Relaxed surfaces of Pt2W4C3 (P63/mmc)

Miller indices refer to the conventional cell with roughly a = 2.9 Å, c = 30.4 Å. A slab's termination, or an adsorbate's site, needn't be the most stable one. Unless it was free, the lattice is the bulk crystal's, which may come from another functional.

A (0001) slab with F added as an adsorbate (C42FPt28W56), relaxed in r2SCAN with the first 63 atoms held:
127
Lattice="-1.4391 7.4776 0 -7.1954 2.4925 0 0 0 42.9551" pbc="T T F"
Pt -2.878 1.662 6.139
Pt -7.195 4.154 6.139
Pt -4.317 4.154 6.139
Pt -1.439 4.154 6.139
Pt -5.756 6.647 6.139
Pt -2.878 6.647 6.139
Pt -7.195 9.139 6.139
W 0 0 8.321
W -4.317 2.493 8.321
W -1.439 2.493 8.321
W -5.756 4.985 8.321
W -2.878 4.985 8.321
W -7.195 7.478 8.321
W -4.317 7.478 8.321
C -1.439 0.831 9.727
C -5.756 3.323 9.727
C -2.878 3.323 9.727
C -7.195 5.816 9.727
C -4.317 5.816 9.727
C -1.439 5.816 9.727
C -5.756 8.308 9.727
W 0 0 11.153
W -4.317 2.493 11.153
W -1.439 2.493 11.153
W -5.756 4.985 11.153
W -2.878 4.985 11.153
W -7.195 7.478 11.153
W -4.317 7.478 11.153
C -1.439 0.831 12.579
C -5.756 3.323 12.579
C -2.878 3.323 12.579
C -7.195 5.816 12.579
C -4.317 5.816 12.579
C -1.439 5.816 12.579
C -5.756 8.308 12.579
W 0 0 14.003
W -4.317 2.493 14.003
W -1.439 2.493 14.003
W -5.756 4.985 14.003
W -2.878 4.985 14.003
W -7.195 7.478 14.003
W -4.317 7.478 14.003
C -1.439 0.831 15.431
C -5.756 3.323 15.431
C -2.878 3.323 15.431
C -7.195 5.816 15.431
C -4.317 5.816 15.431
C -1.439 5.816 15.431
C -5.756 8.308 15.431
W 0 0 16.833
W -4.317 2.493 16.833
W -1.439 2.493 16.833
W -5.756 4.985 16.833
W -2.878 4.985 16.833
W -7.195 7.478 16.833
W -4.317 7.478 16.833
Pt -2.878 1.662 19.048
Pt -7.195 4.154 19.048
Pt -4.317 4.154 19.048
Pt -1.439 4.154 19.048
Pt -5.756 6.647 19.048
Pt -2.878 6.647 19.048
Pt -7.195 9.139 19.048
Pt -1.437 0.83 21.405
Pt -5.755 3.322 21.405
Pt -2.877 3.322 21.405
Pt -7.194 5.815 21.405
Pt -4.316 5.815 21.405
Pt -1.438 5.815 21.405
Pt -5.755 8.308 21.405
W -7.193 2.491 23.616
W -4.316 2.492 23.616
W -1.437 2.491 23.616
W -5.755 4.983 23.616
W -2.877 4.984 23.616
W -7.193 7.477 23.616
W -4.315 7.476 23.617
C -2.876 1.66 25.021
C -7.193 4.153 25.021
C -4.316 4.153 25.021
C -1.437 4.153 25.02
C -5.755 6.645 25.021
C -2.876 6.645 25.021
C -7.193 9.138 25.021
W -7.193 2.491 26.448
W -4.316 2.492 26.448
W -1.437 2.491 26.446
W -5.755 4.983 26.448
W -2.876 4.984 26.446
W -7.193 7.476 26.446
W -4.315 7.476 26.448
C -2.876 1.66 27.873
C -7.193 4.153 27.873
C -4.316 4.152 27.873
C -1.437 4.153 27.869
C -5.754 6.646 27.873
C -2.877 6.646 27.873
C -7.194 9.139 27.873
W -4.314 2.491 29.301
W -1.437 2.49 29.295
W -5.755 4.985 29.301
W -2.878 4.984 29.295
W -7.192 7.477 29.295
W -4.315 7.476 29.302
W -1.438 7.475 29.301
C -2.869 1.657 30.729
C -7.197 4.157 30.725
C -4.31 4.154 30.725
C -1.437 4.153 30.692
C -2.883 6.64 30.729
C -5.756 6.654 30.729
C -7.195 9.133 30.725
W -7.167 2.512 32.129
W -4.347 2.504 32.129
W -1.448 2.536 32.133
W -5.75 4.95 32.129
W -2.832 4.971 32.133
W -7.227 7.444 32.133
W -4.316 7.476 32.126
Pt -1.466 0.844 34.294
Pt -5.755 3.321 34.302
Pt -2.864 3.305 34.315
Pt -7.184 5.833 34.315
Pt -4.288 5.831 34.294
Pt -1.458 5.813 34.315
Pt -5.753 8.275 34.294
F -5.755 3.313 36.299

A (0001) slab with F added as an adsorbate (C42FPt28W56), relaxed in r2SCAN with the first 63 atoms held:
127
Lattice="-1.4391 7.4776 0 -7.1954 2.4925 0 0 0 42.9551" pbc="T T F"
Pt -2.878 1.662 6.139
Pt -7.195 4.154 6.139
Pt -4.317 4.154 6.139
Pt -1.439 4.154 6.139
Pt -5.756 6.647 6.139
Pt -2.878 6.647 6.139
Pt -7.195 9.139 6.139
W 0 0 8.321
W -4.317 2.493 8.321
W -1.439 2.493 8.321
W -5.756 4.985 8.321
W -2.878 4.985 8.321
W -7.195 7.478 8.321
W -4.317 7.478 8.321
C -1.439 0.831 9.727
C -5.756 3.323 9.727
C -2.878 3.323 9.727
C -7.195 5.816 9.727
C -4.317 5.816 9.727
C -1.439 5.816 9.727
C -5.756 8.308 9.727
W 0 0 11.153
W -4.317 2.493 11.153
W -1.439 2.493 11.153
W -5.756 4.985 11.153
W -2.878 4.985 11.153
W -7.195 7.478 11.153
W -4.317 7.478 11.153
C -1.439 0.831 12.579
C -5.756 3.323 12.579
C -2.878 3.323 12.579
C -7.195 5.816 12.579
C -4.317 5.816 12.579
C -1.439 5.816 12.579
C -5.756 8.308 12.579
W 0 0 14.003
W -4.317 2.493 14.003
W -1.439 2.493 14.003
W -5.756 4.985 14.003
W -2.878 4.985 14.003
W -7.195 7.478 14.003
W -4.317 7.478 14.003
C -1.439 0.831 15.431
C -5.756 3.323 15.431
C -2.878 3.323 15.431
C -7.195 5.816 15.431
C -4.317 5.816 15.431
C -1.439 5.816 15.431
C -5.756 8.308 15.431
W 0 0 16.833
W -4.317 2.493 16.833
W -1.439 2.493 16.833
W -5.756 4.985 16.833
W -2.878 4.985 16.833
W -7.195 7.478 16.833
W -4.317 7.478 16.833
Pt -2.878 1.662 19.048
Pt -7.195 4.154 19.048
Pt -4.317 4.154 19.048
Pt -1.439 4.154 19.048
Pt -5.756 6.647 19.048
Pt -2.878 6.647 19.048
Pt -7.195 9.139 19.048
Pt -1.436 0.828 21.405
Pt -5.753 3.321 21.405
Pt -2.875 3.321 21.405
Pt -7.193 5.813 21.405
Pt -4.314 5.814 21.405
Pt -1.436 5.814 21.405
Pt -5.753 8.306 21.405
W -4.313 2.489 23.616
W -1.436 2.489 23.616
W -5.753 4.982 23.616
W -2.874 4.982 23.617
W -7.192 7.474 23.617
W -4.313 7.475 23.616
W -8.631 9.967 23.617
C -2.874 1.659 25.021
C -7.192 4.151 25.021
C -4.313 4.151 25.021
C -1.436 4.151 25.021
C -5.753 6.644 25.021
C -2.874 6.644 25.021
C -7.191 9.136 25.021
W -4.313 2.489 26.447
W -1.435 2.489 26.447
W -5.752 4.982 26.446
W -2.874 4.982 26.447
W -7.191 7.474 26.447
W -4.313 7.475 26.447
W -8.631 9.967 26.447
C -2.874 1.658 27.874
C -7.191 4.15 27.872
C -4.313 4.151 27.871
C -1.436 4.151 27.873
C -5.753 6.644 27.871
C -2.874 6.644 27.873
C -7.191 9.135 27.873
W -4.313 2.489 29.299
W -1.435 2.489 29.299
W -5.752 4.982 29.293
W -2.873 4.983 29.3
W -7.193 7.474 29.3
W -4.313 7.475 29.299
W -8.629 9.965 29.3
C -2.874 1.658 30.742
C -7.187 4.149 30.711
C -4.313 4.155 30.711
C -1.436 4.152 30.725
C -5.755 6.64 30.711
C -2.872 6.644 30.725
C -7.19 9.134 30.725
W -0.023 0.024 32.139
W -4.335 2.514 32.12
W -1.401 2.495 32.121
W -2.883 4.943 32.14
W -5.751 4.981 32.138
W -4.324 7.443 32.12
W -7.153 7.485 32.14
Pt -1.448 0.807 34.282
Pt -5.76 3.326 34.309
Pt -2.85 3.321 34.283
Pt -7.18 5.815 34.309
Pt -4.315 5.8 34.308
Pt -1.434 5.811 34.311
Pt -5.76 8.325 34.282
F -2.88 1.628 36.01
